Relaxed structures: P6/mmm YSi2(10-11) on P42/mnm SnO2(100)

5 cells of YSi2(10-11) on 7 of SnO2(100), with [11-2-3] along [01-1]; the film is strained by +1.3% and −2.6% in the plane and +1.4% along its normal. The learned potential PET-MAD placed the film on the substrate, for up to three pairs of terminations. DFT then relaxed up to 6 Å on each side of the interface, with the rest of the substrate held and the rest of the film rigid, and the same atoms of each slab alone.

The strained slab of P6/mmm YSi2(10-11) alone (50 Si and 25 Y atoms), relaxed in r2SCAN+rVV10:
75
Lattice="3.2048 4.7519 0 -16.0241 9.5039 0 0 0 25.6" pbc="T T F"
Si -0.282 2.168 6.931
Si -4.127 3.119 6.931
Si -4.768 8.821 6.931
Si -8.614 9.771 6.931
Si -12.46 10.722 6.931
Si -2.45 1.644 7.659
Y 2.146 3.759 7.659
Y -1.7 4.71 7.659
Y -5.545 5.66 7.659
Y -9.391 6.61 7.659
Si -3.091 7.347 7.659
Si -6.937 8.297 7.659
Si -10.783 9.247 7.659
Si -14.629 10.198 7.659
Y -10.032 12.313 7.659
Si 0.447 5.13 9.701
Si -3.399 6.08 9.701
Si -7.244 7.031 9.701
Si -11.09 7.981 9.701
Si -14.936 8.931 9.701
Y -0.303 2.045 10.149
Y -4.149 2.995 10.149
Y -4.79 8.697 10.149
Y -8.635 9.648 10.149
Y -12.481 10.598 10.149
Si 2.152 3.767 10.571
Si -1.694 4.717 10.571
Si -5.54 5.668 10.571
Si -9.386 6.618 10.571
Si -10.027 12.32 10.571
Si -2.061 3.186 12.343
Si -5.906 4.136 12.343
Si -6.547 9.838 12.343
Si -10.393 10.789 12.343
Si -14.239 11.739 12.343
Y 0.406 4.932 12.801
Y -3.44 5.882 12.801
Y -7.286 6.833 12.801
Y -11.131 7.783 12.801
Y -11.772 13.485 12.801
Si -0.331 1.925 13.259
Si -4.177 2.876 13.259
Si -4.818 8.578 13.259
Si -8.664 9.528 13.259
Si -12.509 10.479 13.259
Si 2.492 5.105 14.984
Si -1.354 6.056 14.984
Si -5.2 7.006 14.984
Si -9.045 7.956 14.984
Si -12.891 8.907 14.984
Y -2.096 3.039 15.454
Y -5.942 3.99 15.454
Y -6.583 9.692 15.454
Y -10.428 10.642 15.454
Y -14.274 11.593 15.454
Si 0.355 4.716 15.856
Si -3.491 5.666 15.856
Si -7.337 6.617 15.856
Si -11.183 7.567 15.856
Si -11.824 13.27 15.856
Y -0.698 0.432 17.907
Si 0.049 3.458 17.866
Si -3.797 4.408 17.866
Si -7.643 5.359 17.866
Y -1.339 6.134 17.907
Y -5.184 7.085 17.907
Y -9.03 8.035 17.907
Y -12.876 8.985 17.907
Si -8.284 11.061 17.866
Si -12.13 12.011 17.866
Si -2.117 2.954 18.644
Si -5.963 3.904 18.644
Si -6.604 9.607 18.644
Si -10.45 10.557 18.644
Si -14.296 11.507 18.644
